Relaxed structures from a DFT study of the reaction CCHCHCHC* → CHCHCHC* + C* on Ru(0001) precovered with 3.9 N per nm²

They can include metastable forms and reference structures, such as a clean host or a free molecule. Learned potentials proposed many of the starting structures, and made any amorphous part.

A slab (N4Ru64), relaxed in rev-vdW-DF2 with the first 32 atoms held:
68
Lattice="10.8425 0 0 -5.4212 9.3898 0 0 0 22.5" pbc="T T F"
Ru 0 1.565 6
Ru 2.711 1.565 6
Ru 5.421 1.565 6
Ru 8.132 1.565 6
Ru -1.355 3.912 6
Ru 1.355 3.912 6
Ru 4.066 3.912 6
Ru 6.777 3.912 6
Ru -2.711 6.26 6
Ru 0 6.26 6
Ru 2.711 6.26 6
Ru 5.421 6.26 6
Ru -4.066 8.607 6
Ru -1.355 8.607 6
Ru 1.355 8.607 6
Ru 4.066 8.607 6
Ru 1.355 0.783 8.138
Ru 4.066 0.783 8.138
Ru 6.777 0.783 8.138
Ru 9.487 0.783 8.138
Ru 0 3.13 8.138
Ru 2.711 3.13 8.138
Ru 5.421 3.13 8.138
Ru 8.132 3.13 8.138
Ru -1.355 5.477 8.138
Ru 1.355 5.477 8.138
Ru 4.066 5.477 8.138
Ru 6.777 5.477 8.138
Ru -2.711 7.825 8.138
Ru 0 7.825 8.138
Ru 2.711 7.825 8.138
Ru 5.421 7.825 8.138
Ru 5.418 1.566 10.246
Ru -1.36 8.617 10.238
Ru 0.011 1.575 10.255
Ru 2.735 1.552 10.305
Ru 8.146 1.57 10.305
Ru -1.336 3.904 10.268
Ru 1.34 3.904 10.295
Ru 4.076 3.907 10.276
Ru 6.762 3.908 10.281
Ru -2.705 6.266 10.288
Ru 0.004 6.256 10.278
Ru 2.716 6.269 10.269
Ru 5.413 6.255 10.264
Ru -4.058 8.604 10.281
Ru 1.359 8.61 10.286
Ru 4.056 8.596 10.27
Ru 2.709 3.173 12.33
Ru 1.41 5.495 12.33
Ru 4.059 5.471 12.329
Ru 6.724 5.511 12.32
Ru 5.419 7.766 12.321
Ru 9.445 0.705 12.394
Ru 1.394 0.751 12.385
Ru 6.86 0.772 12.405
Ru 8.081 3.144 12.388
Ru 5.423 3.232 12.401
Ru -1.354 5.527 12.383
Ru 0.063 7.747 12.399
Ru -2.786 7.779 12.397
Ru 2.696 7.837 12.354
Ru 4.056 0.792 12.48
Ru 0.041 3.149 12.467
N -1.361 8.472 13.446
N 0.018 1.447 13.455
N 5.529 1.657 13.456
N -1.429 3.978 13.457
